Relaxed structures: Fm-3m Ag(110) on Pm-3m CsPbCl3(110)

4 cells of Ag(110) on 1 of CsPbCl3(110), with [1-10] along [001]; the film is strained by −2.6% and −2.6% in the plane and +3.0% along its normal. The learned potential PET-MAD placed the film on the substrate, for up to three pairs of terminations. DFT then relaxed up to 6 Å on each side of the interface, with the rest of the substrate held and the rest of the film rigid, and the same atoms of each slab alone.

The interface (Ag32Cl15Cs5Pb5), relaxed in r2SCAN+rVV10:
57
Lattice="5.6251 0 0 0 7.9551 0 0 0 44.8" pbc="T T F"
Cl 2.805 6.743 7.281
Pb 2.804 4.307 8.375
Cl 5.623 4.157 8.808
Cs 5.62 0.031 8.882
Cl 2.805 1.853 10.294
Cl 2.815 5.548 10.759
Cl 0 0 12.437
Pb 2.813 0 12.437
Cs 0 3.978 12.437
Cl 2.813 1.989 14.425
Cl 2.813 5.966 14.425
Cs 0 0 16.414
Cl 0 3.978 16.414
Pb 2.813 3.978 16.414
Cl 2.813 1.989 18.403
Cl 2.813 5.966 18.403
Cl 0 0 20.392
Pb 2.813 0 20.392
Cs 0 3.978 20.392
Cl 2.851 5.563 21.974
Cl 2.717 1.97 22.562
Cs 5.484 0.379 23.862
Cl 5.615 4.094 24.074
Pb 2.778 4.125 24.459
Cl 2.631 6.937 25.108
Ag 1.12 2.762 27.14
Ag 3.917 2.755 27.157
Ag 1.121 6.688 27.283
Ag 3.975 6.69 27.313
Ag 2.527 0.795 28.644
Ag 5.348 0.797 28.604
Ag 2.53 4.674 28.665
Ag 5.345 4.681 28.657
Ag 1.125 6.719 30.13
Ag 3.934 6.722 30.138
Ag 1.116 2.727 30.182
Ag 3.946 2.724 30.184
Ag 2.529 0.734 31.63
Ag 5.343 0.731 31.641
Ag 2.53 4.734 31.63
Ag 5.342 4.732 31.636
Ag 1.123 2.732 33.133
Ag 3.936 2.732 33.133
Ag 1.123 6.709 33.133
Ag 3.936 6.709 33.133
Ag 2.533 0.743 34.608
Ag 5.345 0.743 34.608
Ag 2.533 4.72 34.608
Ag 5.345 4.72 34.608
Ag 1.123 2.732 36.131
Ag 3.936 2.732 36.131
Ag 1.123 6.71 36.131
Ag 3.936 6.71 36.131
Ag 2.527 0.743 37.531
Ag 5.34 0.743 37.531
Ag 2.527 4.721 37.531
Ag 5.34 4.721 37.531

The strained slab of Fm-3m Ag(110) alone (Ag32), relaxed in r2SCAN+rVV10:
32
Lattice="5.6251 0 0 0 7.9551 0 0 0 24" pbc="T T F"
Ag 1.122 2.731 6.857
Ag 3.934 2.731 6.857
Ag 1.122 6.708 6.857
Ag 3.934 6.708 6.857
Ag 2.529 0.741 8.258
Ag 5.342 0.741 8.258
Ag 2.529 4.719 8.258
Ag 5.342 4.719 8.258
Ag 1.124 2.729 9.779
Ag 3.936 2.729 9.779
Ag 1.124 6.707 9.779
Ag 3.936 6.707 9.779
Ag 2.529 0.74 11.255
Ag 5.341 0.74 11.255
Ag 2.529 4.717 11.255
Ag 5.341 4.717 11.255
Ag 1.121 2.728 12.745
Ag 3.934 2.728 12.745
Ag 1.121 6.705 12.745
Ag 3.934 6.705 12.745
Ag 2.53 0.739 14.22
Ag 5.343 0.739 14.22
Ag 2.53 4.716 14.22
Ag 5.343 4.716 14.22
Ag 1.121 2.728 15.743
Ag 3.933 2.728 15.743
Ag 1.121 6.706 15.743
Ag 3.933 6.706 15.743
Ag 2.525 0.739 17.143
Ag 5.338 0.739 17.143
Ag 2.525 4.716 17.143
Ag 5.338 4.716 17.143
